Relaxed surfaces of Ti16C5N3 (Cm)

Miller indices refer to the conventional cell with roughly a = 10.5 Å, b = 6.0 Å, c = 9.9 Å, beta = 90.2°. A slab's termination, or an adsorbate's site, needn't be the most stable one. Unless it was free, the lattice is the bulk crystal's, which may come from another functional.

A (201) slab (10 C, 6 N and 32 Ti atoms), relaxed in RPBE with the first 24 atoms held:
48
Lattice="6.0786 0 0 3.0393 11.2534 0 0 0 22.9942" pbc="T T F"
Ti 3.039 4.978 6.189
Ti 6.079 5.104 6.168
N 1.515 0.571 6.537
N 4.564 0.571 6.537
Ti 4.613 7.619 6.494
Ti 7.544 7.619 6.494
Ti 3.039 1.933 6.565
Ti 6.079 1.996 6.56
Ti 6.079 10.408 6.944
Ti 3.039 10.465 6.874
C 4.566 5.724 7.407
C 7.592 5.724 7.407
C 6.079 8.431 7.769
Ti 1.559 3.828 8.39
Ti 4.52 3.828 8.39
C 6.079 2.364 8.589
Ti 1.458 0.824 8.739
Ti 4.62 0.824 8.739
Ti 3.039 6.297 8.731
Ti 6.079 6.479 8.723
C 3.039 10.535 8.964
Ti 4.536 9.018 9.19
Ti 7.621 9.018 9.19
N 3.039 4.49 9.747
Ti 6.079 2.556 10.718
Ti 3.039 2.658 10.759
Ti 1.577 5.168 11.115
Ti 4.501 5.168 11.115
Ti 3.039 10.669 11.057
Ti 6.079 10.759 11.136
N 4.568 9.284 11.266
N 7.59 9.284 11.266
Ti 3.039 7.823 11.452
Ti 6.079 7.855 11.494
C 1.52 3.24 12.098
C 4.559 3.24 12.098
C 3.039 5.919 12.451
Ti 1.454 1.319 13.051
Ti 4.625 1.319 13.051
Ti 3.039 4.037 13.33
Ti 4.665 9.561 13.31
Ti 7.493 9.561 13.31
C 6.079 11.1 13.278
Ti 6.079 3.738 13.456
Ti 4.557 6.634 13.69
Ti 7.601 6.634 13.69
C 6.079 8.077 13.686
N 6.079 1.985 14.183

A (201) slab with H added as an adsorbate (10 C, 1 H, 6 N and 32 Ti atoms), relaxed in RPBE with the first 24 atoms held:
49
Lattice="6.0786 0 0 3.0393 11.2534 0 0 0 22.9942" pbc="T T F"
N 6.079 2.005 6.313
Ti 4.562 6.637 6.791
Ti 7.595 6.637 6.791
C 6.079 8.092 6.781
Ti 6.079 3.755 7.049
Ti 3.039 4.031 7.162
Ti 4.664 9.578 7.157
Ti 7.493 9.578 7.157
C 6.079 11.118 7.197
Ti 1.455 1.337 7.441
Ti 4.623 1.337 7.441
C 3.039 5.925 8.027
C 1.524 3.255 8.427
C 4.555 3.255 8.427
Ti 3.039 7.829 9.018
Ti 6.079 7.903 8.971
N 4.561 9.292 9.202
N 7.597 9.292 9.202
Ti 6.079 10.766 9.334
Ti 1.586 5.169 9.364
Ti 4.492 5.169 9.364
Ti 3.039 10.667 9.451
Ti 6.079 2.536 9.747
Ti 3.039 2.678 9.747
N 3.039 4.492 10.732
Ti 4.536 9.024 11.308
Ti 7.621 9.024 11.308
C 3.039 10.54 11.546
Ti 1.475 0.824 11.73
Ti 4.603 0.824 11.73
Ti 3.039 6.317 11.747
C 6.079 2.375 11.837
Ti 6.079 6.514 11.799
Ti 1.54 3.861 12.087
Ti 4.538 3.861 12.087
C 6.079 8.461 12.746
C 4.562 5.754 13.098
C 7.595 5.754 13.098
Ti 6.079 10.451 13.508
Ti 3.039 10.454 13.643
N 1.51 0.586 13.933
N 4.568 0.586 13.933
Ti 3.039 1.952 13.894
Ti 6.079 2.013 13.887
Ti 4.575 7.672 13.978
Ti 7.582 7.672 13.978
Ti 3.039 4.96 14.273
Ti 6.079 5.125 14.327
H 3.039 8.749 14.734

A (201) slab with H added as an adsorbate (10 C, 1 H, 6 N and 32 Ti atoms), relaxed in RPBE with the first 24 atoms held:
49
Lattice="6.0786 0 0 3.0393 11.2534 0 0 0 22.9942" pbc="T T F"
Ti 3.039 4.978 6.189
Ti 6.079 5.104 6.168
N 1.515 0.571 6.537
N 4.564 0.571 6.537
Ti 4.613 7.619 6.494
Ti 7.544 7.619 6.494
Ti 3.039 1.933 6.565
Ti 6.079 1.996 6.56
Ti 6.079 10.408 6.944
Ti 3.039 10.465 6.874
C 4.566 5.724 7.407
C 7.592 5.724 7.407
C 6.079 8.431 7.769
Ti 1.559 3.828 8.39
Ti 4.52 3.828 8.39
C 6.079 2.364 8.589
Ti 1.458 0.824 8.739
Ti 4.62 0.824 8.739
Ti 3.039 6.297 8.731
Ti 6.079 6.479 8.723
C 3.039 10.535 8.964
Ti 4.536 9.018 9.19
Ti 7.621 9.018 9.19
N 3.039 4.49 9.747
Ti 6.073 2.551 10.721
Ti 3.045 2.664 10.764
Ti 1.562 5.155 11.09
Ti 4.498 5.174 11.139
Ti 3.032 10.668 11.057
Ti 6.072 10.757 11.134
N 4.555 9.285 11.263
N 7.578 9.284 11.269
Ti 3.022 7.823 11.456
Ti 6.057 7.858 11.489
C 1.519 3.226 12.09
C 4.563 3.244 12.111
C 3 5.925 12.439
Ti 1.448 1.303 13.031
Ti 4.623 1.328 13.04
Ti 3.007 4.061 13.33
Ti 7.481 9.549 13.315
Ti 4.653 9.575 13.306
C 6.08 11.099 13.279
Ti 6.109 3.737 13.465
Ti 7.501 6.546 13.675
Ti 4.486 6.684 13.673
C 6.055 8.074 13.683
N 6.079 1.967 14.169
H 1.501 4.751 14.477

A (201) slab with H added as an adsorbate (10 C, 1 H, 6 N and 32 Ti atoms), relaxed in RPBE with the first 24 atoms held:
49
Lattice="6.0786 0 0 3.0393 11.2534 0 0 0 22.9942" pbc="T T F"
N 6.079 2.005 6.313
Ti 4.562 6.637 6.791
Ti 7.595 6.637 6.791
C 6.079 8.092 6.781
Ti 6.079 3.755 7.049
Ti 3.039 4.031 7.162
Ti 4.664 9.578 7.157
Ti 7.493 9.578 7.157
C 6.079 11.118 7.197
Ti 1.455 1.337 7.441
Ti 4.623 1.337 7.441
C 3.039 5.925 8.027
C 1.524 3.255 8.427
C 4.555 3.255 8.427
Ti 3.039 7.829 9.018
Ti 6.079 7.903 8.971
N 4.561 9.292 9.202
N 7.597 9.292 9.202
Ti 6.079 10.766 9.334
Ti 1.586 5.169 9.364
Ti 4.492 5.169 9.364
Ti 3.039 10.667 9.451
Ti 6.079 2.536 9.747
Ti 3.039 2.678 9.747
N 3.039 4.493 10.733
Ti 4.535 9.031 11.315
Ti 7.622 9.031 11.315
C 3.039 10.545 11.539
Ti 1.482 0.826 11.741
Ti 4.597 0.826 11.741
C 6.079 2.367 11.834
Ti 3.039 6.321 11.752
Ti 6.079 6.513 11.794
Ti 1.534 3.859 12.087
Ti 4.545 3.859 12.087
C 6.079 8.462 12.736
C 4.559 5.751 13.094
C 7.598 5.751 13.094
Ti 6.079 10.433 13.553
Ti 3.039 10.494 13.623
N 1.517 0.598 13.946
N 4.562 0.598 13.946
Ti 3.039 1.958 13.907
Ti 6.079 2.026 13.888
Ti 4.585 7.665 13.975
Ti 7.572 7.665 13.975
Ti 3.039 4.972 14.283
Ti 6.079 5.092 14.303
H 6.079 6.927 15.091
